Relaxed structures from a DFT study of Cu substituting for Rh at the Σ3 (112)[1-10] symmetric tilt grain boundary in CsCl-type RhAl

They can include metastable forms and reference structures, such as a clean host or a free molecule. Learned potentials proposed many of the starting structures, and made any amorphous part.

A slab (Al96CuRh95), relaxed in r2SCAN with the first 24 atoms held:
192
Lattice="8.4246 5.159 0 -8.4246 5.159 0 0 0 41.01" pbc="T T F"
Rh -4.213 4.344 18.525
Rh 0 4.344 18.525
Rh 4.213 4.344 18.525
Rh 0 9.503 18.525
Al 0 1.785 18.557
Al -4.212 6.944 18.557
Al 0 6.944 18.557
Al 4.212 6.944 18.557
Rh -2.107 2.648 19.896
Rh 2.106 2.648 19.896
Al -6.319 5.22 19.896
Al -2.106 5.22 19.896
Al 2.106 5.22 19.896
Al 6.318 5.22 19.896
Rh -2.106 7.807 19.896
Rh 2.106 7.807 19.896
Al 0 1.784 21.236
Al -4.212 6.943 21.236
Al 0 6.943 21.236
Al 4.212 6.943 21.236
Rh -4.213 4.344 21.27
Rh 0 4.344 21.27
Rh 4.213 4.344 21.27
Rh 0 9.503 21.27
Al -4.22 3.427 6.515
Al -0.007 3.427 6.515
Al 4.205 3.427 6.515
Al -0.007 8.586 6.515
Rh -0.008 0.837 6.589
Rh -4.22 5.996 6.589
Rh -0.008 5.996 6.589
Rh 4.205 5.996 6.589
Al -2.114 1.679 7.528
Al 2.098 1.679 7.528
Al -2.114 6.838 7.528
Al 2.098 6.838 7.528
Rh -6.326 4.235 7.653
Rh -2.114 4.235 7.653
Rh 2.099 4.235 7.653
Rh 6.311 4.235 7.653
Rh -0.009 2.572 8.917
Al -4.221 5.158 8.86
Al -0.009 5.158 8.86
Al 4.203 5.158 8.86
Al 8.416 5.158 8.86
Rh -4.221 7.731 8.917
Rh -0.009 7.731 8.917
Rh 4.203 7.731 8.917
Al -2.115 3.444 10.04
Al 2.097 3.444 10.04
Al -2.115 8.603 10.04
Al 2.097 8.603 10.04
Rh -6.327 6.027 10.103
Rh -2.115 6.027 10.103
Rh 2.098 6.027 10.103
Rh 6.31 6.027 10.103
Al -0.008 1.726 11.296
Rh -4.22 4.305 11.306
Rh -0.008 4.305 11.306
Rh 4.204 4.305 11.306
Al -4.22 6.885 11.296
Al -0.008 6.885 11.296
Al 4.205 6.885 11.296
Rh -0.008 9.464 11.306
Rh -2.113 2.603 12.523
Rh 2.099 2.603 12.523
Al -6.325 5.175 12.502
Al -2.113 5.175 12.502
Al 2.099 5.175 12.502
Al 6.312 5.175 12.502
Rh -2.113 7.762 12.523
Rh 2.099 7.762 12.523
Rh -0.006 0.877 13.722
Al -4.218 3.464 13.722
Al -0.006 3.464 13.722
Al 4.207 3.464 13.722
Rh -4.218 6.036 13.722
Rh -0.006 6.035 13.722
Rh 4.207 6.036 13.722
Al -0.006 8.623 13.722
Al -2.11 1.745 14.948
Al 2.102 1.745 14.948
Rh -6.323 4.331 14.946
Rh -2.11 4.331 14.946
Rh 2.102 4.331 14.946
Rh 6.314 4.331 14.946
Al -2.11 6.904 14.948
Al 2.102 6.904 14.948
Rh -4.215 2.608 16.124
Rh -0.003 2.608 16.124
Rh 4.209 2.608 16.124
Rh -0.003 7.766 16.123
Al -0.003 0.034 16.169
Al -4.215 5.193 16.169
Al -0.003 5.193 16.169
Al 4.209 5.193 16.169
Al -2.107 3.477 17.414
Al 2.105 3.477 17.414
Rh -6.32 6.069 17.388
Rh -2.108 6.069 17.388
Rh 2.105 6.069 17.388
Rh 6.317 6.07 17.388
Al -2.107 8.636 17.414
Al 2.105 8.636 17.414
Al -2.107 3.477 22.376
Al 2.105 3.477 22.377
Rh -6.32 6.071 22.406
Rh -2.107 6.071 22.406
Rh 2.104 6.07 22.406
Rh 6.317 6.071 22.406
Al -2.107 8.636 22.377
Al 2.105 8.636 22.377
Al -0.003 0.036 23.624
Al -4.215 5.196 23.623
Al -0.003 5.196 23.625
Al 4.209 5.196 23.624
Rh -4.215 2.612 23.67
Rh -0.002 2.611 23.672
Rh 4.21 2.611 23.671
Rh -0.002 7.769 23.671
Al -2.11 1.747 24.84
Al 2.102 1.747 24.84
Rh -2.11 4.331 24.85
Al -2.11 6.906 24.84
Al 2.102 6.906 24.84
Rh -6.322 4.331 24.85
Rh 2.102 4.33 24.852
Rh 6.315 4.33 24.852
Rh -0.005 0.885 26.072
Al -4.217 3.469 26.071
Al -0.006 3.469 26.075
Al 4.207 3.471 26.073
Rh -4.218 6.045 26.069
Rh -0.005 6.044 26.072
Rh 4.207 6.046 26.069
Al -0.005 8.629 26.074
Rh -2.112 2.601 27.281
Rh 2.099 2.601 27.283
Al -6.325 5.181 27.278
Al -2.113 5.181 27.278
Al 2.099 5.183 27.28
Al 6.312 5.183 27.28
Rh -2.112 7.76 27.283
Rh 2.099 7.761 27.281
Al -0.008 1.738 28.51
Rh -4.22 4.323 28.482
Rh -0.01 4.326 28.492
Rh 4.205 4.33 28.485
Al -4.22 6.899 28.503
Al -0.007 6.897 28.51
Al 4.204 6.899 28.51
Rh -0.006 9.485 28.493
Al -2.118 3.449 29.717
Al 2.098 3.45 29.709
Rh -6.323 6.023 29.704
Rh -2.119 6.024 29.704
Rh 2.097 6.028 29.706
Rh 6.309 6.028 29.707
Al -2.116 8.608 29.709
Al 2.1 8.607 29.718
Rh -4.223 2.599 30.913
Rh -0.013 2.594 30.906
Rh 4.201 2.578 30.909
Rh -0.007 7.753 30.906
Al -0.004 0.003 30.973
Al -4.222 5.169 30.958
Al -0.017 5.162 30.973
Al 4.202 5.17 30.966
Al -2.113 1.722 32.148
Al 2.084 1.719 32.13
Rh -6.294 4.314 32.113
Rh -2.152 4.313 32.113
Rh 2.093 4.284 32.096
Rh 6.309 4.284 32.096
Al -2.106 6.878 32.13
Al 2.091 6.882 32.148
Rh -0.011 0.78 33.354
Al 4.201 3.437 33.437
Rh -0.011 5.939 33.354
Cu -4.223 6.01 33.405
Rh 4.201 5.955 33.354
Al -4.223 3.372 33.501
Al 0.026 3.367 33.514
Al -0.048 8.526 33.512
Rh 2.176 2.472 34.402
Rh -2.11 2.558 34.417
Rh -2.198 7.63 34.401
Rh 2.087 7.718 34.418
Al -6.392 5.1 34.528
Al -2.055 5.1 34.528
Al 2.102 5.141 34.487
Al 6.299 5.142 34.486

A slab (Al96CuRh95), relaxed in r2SCAN with the first 24 atoms held:
192
Lattice="8.4246 5.159 0 -8.4246 5.159 0 0 0 41.01" pbc="T T F"
Rh -4.213 4.344 18.525
Rh 0 4.344 18.525
Rh 4.213 4.344 18.525
Rh 0 9.503 18.525
Al 0 1.785 18.557
Al -4.212 6.944 18.557
Al 0 6.944 18.557
Al 4.212 6.944 18.557
Rh -2.107 2.648 19.896
Rh 2.106 2.648 19.896
Al -6.319 5.22 19.896
Al -2.106 5.22 19.896
Al 2.106 5.22 19.896
Al 6.318 5.22 19.896
Rh -2.106 7.807 19.896
Rh 2.106 7.807 19.896
Al 0 1.784 21.236
Al -4.212 6.943 21.236
Al 0 6.943 21.236
Al 4.212 6.943 21.236
Rh -4.213 4.344 21.27
Rh 0 4.344 21.27
Rh 4.213 4.344 21.27
Rh 0 9.503 21.27
Al 0.001 3.434 6.515
Al -0.017 8.593 6.515
Rh -0.028 0.847 6.604
Al 4.206 3.477 6.591
Al -4.219 3.641 6.561
Rh 0.015 6.005 6.604
Rh -4.219 6.094 6.589
Al 2.083 1.687 7.532
Al -2.095 6.846 7.532
Al -2.129 1.662 7.559
Rh -6.325 4.227 7.643
Rh -2.114 4.227 7.644
Al 2.115 6.821 7.56
Rh 2.12 4.257 7.678
Rh 6.291 4.258 7.679
Al 4.205 5.194 8.763
Rh 4.205 7.711 8.848
Al -0.004 0.008 8.868
Rh -0.01 2.583 8.927
Rh 4.205 2.592 8.938
Al -4.22 5.191 8.868
Al -0.01 5.167 8.868
Rh -0.004 7.742 8.927
Al -2.121 3.452 10.037
Al 2.108 8.611 10.037
Al 2.101 3.452 10.053
Rh -6.326 6.034 10.098
Rh -2.111 6.035 10.098
Rh 2.114 6.034 10.097
Rh 6.297 6.034 10.097
Al -2.114 8.611 10.054
Al -0.013 1.733 11.297
Rh -4.218 4.317 11.304
Rh -0.004 4.316 11.306
Rh 4.206 4.318 11.304
Al -4.218 6.895 11.306
Al 0.001 6.892 11.297
Al 4.206 6.898 11.28
Rh -0.009 9.476 11.306
Rh -2.114 2.612 12.516
Rh 2.099 2.608 12.522
Al -6.324 5.184 12.503
Al -2.11 5.184 12.503
Al 2.104 5.184 12.502
Al 6.31 5.183 12.502
Rh -2.109 7.767 12.523
Rh 2.104 7.772 12.516
Rh -0.006 0.885 13.723
Al -4.216 3.472 13.722
Al -0.005 3.471 13.722
Al 4.208 3.474 13.718
Rh -4.216 6.045 13.727
Rh -0.002 6.044 13.723
Rh 4.208 6.046 13.719
Al -0.003 8.63 13.722
Al -2.11 1.751 14.947
Al 2.103 1.751 14.95
Rh -6.322 4.336 14.944
Rh -2.109 4.336 14.944
Rh 2.104 4.336 14.944
Rh 6.315 4.337 14.945
Al -2.109 6.91 14.95
Al 2.104 6.909 14.947
Rh -4.215 2.612 16.123
Rh -0.003 2.612 16.123
Rh 4.21 2.614 16.125
Rh -0.002 7.771 16.123
Al -0.003 0.038 16.169
Al -4.215 5.198 16.171
Al -0.002 5.197 16.169
Al 4.21 5.198 16.168
Al -2.107 3.479 17.414
Al 2.105 3.479 17.413
Rh -6.32 6.072 17.387
Rh -2.107 6.072 17.387
Rh 2.105 6.072 17.387
Rh 6.317 6.072 17.387
Al -2.107 8.638 17.413
Al 2.105 8.638 17.414
Al -2.107 3.476 22.377
Al 2.106 3.476 22.377
Rh -6.32 6.069 22.406
Rh -2.107 6.069 22.406
Rh 2.105 6.069 22.406
Rh 6.317 6.07 22.406
Al -2.107 8.635 22.377
Al 2.105 8.635 22.377
Al -0.002 0.035 23.625
Al -4.215 5.193 23.625
Al -0.002 5.193 23.625
Al 4.21 5.193 23.624
Rh -4.214 2.609 23.671
Rh -0.002 2.609 23.671
Rh 4.21 2.608 23.671
Rh -0.002 7.768 23.671
Al -2.109 1.744 24.841
Al 2.103 1.743 24.841
Al -2.109 6.902 24.841
Al 2.103 6.903 24.841
Rh -6.321 4.327 24.852
Rh -2.109 4.328 24.852
Rh 2.103 4.327 24.851
Rh 6.316 4.328 24.851
Rh -0.003 0.881 26.072
Al -4.216 3.465 26.075
Al -0.004 3.465 26.075
Al 4.209 3.464 26.069
Rh -4.216 6.039 26.073
Rh -0.004 6.04 26.072
Rh 4.208 6.04 26.07
Al -0.004 8.624 26.075
Rh -2.111 2.597 27.281
Rh 2.102 2.596 27.281
Al -6.324 5.176 27.283
Al -2.111 5.176 27.283
Al 2.1 5.177 27.279
Al 6.315 5.177 27.279
Rh -2.111 7.755 27.281
Rh 2.101 7.756 27.281
Al -0.003 1.734 28.511
Rh -4.218 4.318 28.493
Rh -0.006 4.319 28.491
Rh 4.206 4.318 28.479
Al -4.218 6.89 28.509
Al -0.008 6.893 28.511
Al 4.207 6.892 28.509
Rh -0.006 9.478 28.491
Al -2.111 3.443 29.717
Al 2.1 3.442 29.717
Rh -6.326 6.02 29.706
Rh -2.111 6.02 29.706
Rh 2.096 6.022 29.699
Rh 6.316 6.022 29.699
Al -2.112 8.601 29.716
Al 2.099 8.601 29.717
Rh -4.219 2.583 30.911
Rh -0.004 2.587 30.911
Rh 4.205 2.584 30.901
Al 4.205 5.147 30.93
Rh -0.01 7.747 30.911
Al -4.219 5.159 30.972
Al -0.006 5.162 30.978
Al 8.417 5.162 30.978
Al -2.103 1.714 32.142
Rh -6.332 4.284 32.103
Rh -2.108 4.285 32.103
Rh 2.102 4.292 32.1
Rh 6.307 4.293 32.1
Al 2.089 6.873 32.142
Al 2.098 1.717 32.154
Al -2.112 6.877 32.155
Rh 4.206 5.94 33.289
Rh -4.218 5.953 33.348
Rh -0.009 0.799 33.363
Rh -0.001 5.958 33.363
Al -4.219 3.423 33.477
Al -0.004 3.402 33.504
Al 4.206 3.383 33.476
Al -0.009 8.561 33.503
Rh -2.14 2.533 34.435
Rh 2.106 2.558 34.428
Rh -2.118 7.717 34.428
Rh 2.129 7.692 34.437
Al -6.317 5.149 34.5
Al -2.119 5.149 34.501
Al 2.099 5.138 34.523
Al 6.313 5.139 34.523
Cu 4.206 6.747 35.621
